Relaxed surfaces of PdRh3In4 (Im-3m)

Miller indices refer to the conventional cell with roughly a = 6.4 Å. A slab's termination, or an adsorbate's site, needn't be the most stable one. Unless it was free, the lattice is the bulk crystal's, which may come from another functional.

A (110) slab (12 In, 3 Pd and 9 Rh atoms), relaxed in r2SCAN+rVV10 with the first 8 atoms held:
24
Lattice="5.554 0 0 -1.8513 5.2363 0 0 0 25.677" pbc="T T F"
Pd 0 0 11.705
In 2.777 0 11.705
In -0.926 2.618 11.705
Rh 1.851 2.618 11.705
In 0.926 1.309 13.972
Rh 3.703 1.309 13.972
Rh 0 3.927 13.972
In 2.777 3.927 13.972
In 2.777 0 7.001
In -0.926 2.618 7.001
Pd 1.851 2.618 7.224
Rh 0 0 7.34
In 0.931 1.317 9.422
In 2.771 3.919 9.422
Rh 3.691 1.317 9.495
Rh 0.011 3.919 9.495
Rh 0 0 16.163
In 2.777 0 16.235
In -0.926 2.618 16.235
Pd 1.851 2.618 16.26
Rh 3.706 1.307 18.346
Rh -0.003 3.93 18.346
In 0.919 1.3 18.723
In 2.783 3.936 18.723

A (211) slab (16 In, 4 Pd and 12 Rh atoms), relaxed in r2SCAN+rVV10:
32
Lattice="5.554 0 0 0 9.0696 0 0 0 24.8126" pbc="T T F"
In 2.826 2.332 7.195
Rh 0.043 2.287 7.546
In 0.927 4.672 8.293
In 0.903 8.978 8.34
Pd 3.652 0.084 8.539
Rh 3.66 4.448 8.662
In 4.55 6.81 9.536
Rh 1.793 6.809 9.783
Rh 1.791 2.232 9.906
In 4.582 2.249 9.915
In 2.731 4.525 11.113
Pd 5.533 4.579 11.067
In 2.746 9.036 11.091
Rh 5.525 9.016 11.109
In 0.957 6.793 12.362
Rh 3.753 6.775 12.361
Rh 3.652 2.24 12.451
In 0.895 2.258 12.451
Pd 1.872 0.044 13.746
Rh 1.881 4.481 13.704
In 4.66 4.502 13.722
In 4.674 9.06 13.7
Rh 0.061 6.767 14.906
In 2.823 6.784 14.898
Rh 0.058 2.275 15.03
In 2.855 2.275 15.276
Rh 3.745 8.983 16.151
Pd 3.753 4.619 16.274
In 0.924 0.137 16.519
In 0.949 4.443 16.473
Rh 1.809 6.822 17.267
In 4.58 6.867 17.617

A (321) slab (24 In, 6 Pd and 18 Rh atoms), relaxed in r2SCAN+rVV10 with the first 24 atoms held:
48
Lattice="5.554 0 0 -1.8513 13.854 0 0 0 25.4809" pbc="T T F"
Pd 1.851 3.958 10.598
In 4.628 3.958 10.598
In 0.926 10.885 10.598
Rh 3.703 10.885 10.598
Rh 0 1.484 11.455
In 2.777 1.484 11.455
In -0.926 8.411 11.455
Rh 1.851 8.411 11.455
Rh 0 5.937 12.312
In 2.777 5.937 12.312
In -0.926 12.864 12.312
Pd 1.851 12.864 12.312
In 0.926 3.463 13.169
Rh 3.703 3.463 13.169
Rh 0 10.39 13.169
In 2.777 10.39 13.169
Rh 1.851 0.99 14.026
In 4.628 0.99 14.026
In 0.926 7.917 14.026
Pd 3.703 7.917 14.026
Rh 1.851 5.443 14.883
In 4.628 5.443 14.883
In 0.926 12.37 14.883
Rh 3.703 12.37 14.883
In 1.096 13.782 7.239
Pd -1.713 13.748 7.422
In -0.869 11.24 7.879
Rh 1.898 11.335 8.22
In 2.815 8.809 8.703
In 0.95 2.076 8.773
Rh 3.721 1.866 9.041
Pd 0.036 8.894 8.958
In 0.928 6.375 9.58
Rh -0.016 13.346 9.823
In 2.794 13.33 9.796
Rh 3.709 6.495 9.89
Rh 1.843 9.845 15.596
Pd -0.027 2.978 15.696
In 2.743 3 15.669
In -0.929 9.993 15.965
Rh 3.676 0.596 16.444
Rh -0.041 7.431 16.438
In 0.892 0.327 16.74
In 2.732 7.541 16.814
Rh 3.636 5.002 17.271
In 0.853 5.133 17.623
Rh 1.636 2.59 17.965
In 4.381 2.539 18.29
